Relaxed structures: Zn0.6875Cd0.3125Se/Zn0.8125Cd0.0625Mg0.125Se on Zn0.75Cd0.25Se(001)

Each layer is strained to the substrate's lattice, and an alloy is one quasirandom cell.

Bulk Zn0.8125Cd0.0625Mg0.125Se, strained in its (001) plane (1 Cd, 2 Mg, 16 Se and 13 Zn atoms), relaxed in r2SCAN+rVV10:
32
Lattice="8.1515 0 0 0 8.1515 0 0 0 11.2876" pbc="T T T"
Zn 0.047 4.104 0.693
Mg 4.046 4.104 0.704
Zn 0.035 8.122 0.686
Zn 4.038 8.117 0.684
Se 6.113 8.043 2.013
Se 6.18 4.187 2.069
Se 2.036 8.14 2.132
Se 1.982 4.076 2.194
Cd 6.119 2.022 3.536
Zn 2.023 6.124 3.549
Zn 6.133 6.13 3.547
Zn 2.017 2.017 3.552
Se 0.007 6.123 4.947
Se 4.072 6.114 4.921
Se 3.969 2.037 5.034
Se 0.096 2.033 5.054
Zn 0.026 4.109 6.369
Zn 4.049 4.11 6.361
Zn 0.024 8.121 6.368
Zn 4.05 8.117 6.357
Se 6.112 4.136 7.71
Se 6.117 8.105 7.696
Se 2.038 4.084 7.784
Se 2.033 8.139 7.766
Zn 2.032 6.124 9.149
Zn 6.131 6.132 9.14
Zn 2.024 2.022 9.155
Mg 6.115 2.036 9.169
Se 0.016 6.112 10.548
Se 4.072 6.165 10.498
Se 0.059 2.039 10.631
Se 4.009 1.983 10.587

A superlattice of the two layers (8 Cd, 3 Mg, 48 Se and 37 Zn atoms), relaxed in r2SCAN:
96
Lattice="8.1515 0 0 0 8.1515 0 0 0 34.4204" pbc="T T T"
Zn 0.013 4.1 0.817
Zn 4.063 4.104 0.813
Zn 0.016 8.129 0.795
Cd 4.073 8.121 0.793
Se 2.038 4.108 2.228
Se 6.115 4.096 2.21
Se 1.927 8.131 2.288
Se 6.234 8.14 2.274
Zn 2.005 2.049 3.599
Zn 6.152 2.05 3.606
Zn 2.006 6.112 3.656
Zn 6.157 6.111 3.658
Se 4.073 1.948 4.918
Se 0.007 2.055 5.036
Se 4.069 6.218 4.978
Se 0.019 6.103 5.099
Zn 4.051 0.033 6.448
Zn 0.024 0.029 6.455
Zn 0.024 4.053 6.457
Cd 4.039 4.061 6.474
Se 6.112 0.006 7.796
Se 2.037 0.116 7.905
Se 6.229 4.076 7.893
Se 1.909 3.972 8.002
Zn 1.988 2.03 9.489
Cd 6.155 2.016 9.497
Cd 1.996 6.143 9.475
Cd 6.17 6.141 9.488
Se 3.966 2.137 10.942
Se 0.104 2.015 11.084
Se 4.081 6.005 11.06
Se 0.009 6.127 11.2
Zn 0.025 0.027 12.533
Cd 4.07 0.032 12.508
Zn 0.02 4.042 12.512
Zn 4.057 4.038 12.499
Se 2.041 4.05 13.928
Se 6.114 4.04 13.897
Se 1.939 0.016 14.025
Se 6.227 0.02 13.997
Zn 2.014 6.09 15.31
Zn 6.145 6.088 15.304
Zn 2.013 2.051 15.381
Zn 6.145 2.05 15.369
Se 4.071 6.149 16.644
Se 4.081 1.987 16.714
Se 0.015 6.086 16.735
Se 0.001 2.056 16.805
Mg 4.054 4.093 18.141
Zn 0.022 8.121 18.137
Zn 4.055 8.117 18.111
Zn 0.024 4.098 18.178
Se 6.16 4.186 19.547
Se 6.108 8.039 19.475
Se 1.993 4.068 19.64
Se 2.044 8.15 19.565
Zn 2.024 2.016 21.013
Cd 6.116 2.016 21.007
Zn 2.028 6.127 20.993
Zn 6.125 6.131 21.018
Se 0.013 6.124 22.405
Se 4.064 6.117 22.391
Se 0.101 2.033 22.518
Se 3.967 2.036 22.507
Zn 0.029 4.111 23.838
Zn 4.046 4.111 23.836
Zn 0.027 8.119 23.836
Zn 4.046 8.117 23.833
Se 6.113 4.133 25.188
Se 2.032 8.14 25.248
Se 6.117 8.099 25.168
Se 2.038 4.085 25.269
Zn 2.03 2.021 26.648
Mg 6.119 2.026 26.639
Zn 2.033 6.127 26.64
Zn 6.124 6.131 26.627
Se 0.013 6.122 28.032
Se 4.069 6.165 28
Se 0.055 2.028 28.111
Se 4.019 1.977 28.08
Zn 0.036 4.102 29.446
Mg 4.031 4.098 29.484
Zn 0.035 8.122 29.481
Zn 4.039 8.117 29.486
Se 6.183 4.184 30.821
Se 6.117 8.043 30.819
Se 2.032 8.138 30.946
Se 1.955 4.083 30.956
Zn 1.99 2.044 32.335
Cd 6.146 2.042 32.319
Zn 6.156 6.102 32.329
Zn 2 6.103 32.36
Se 4.088 6.001 33.668
Se 3.968 2.153 33.769
Se 8.144 6.116 33.791
Se 0.095 2.037 33.889
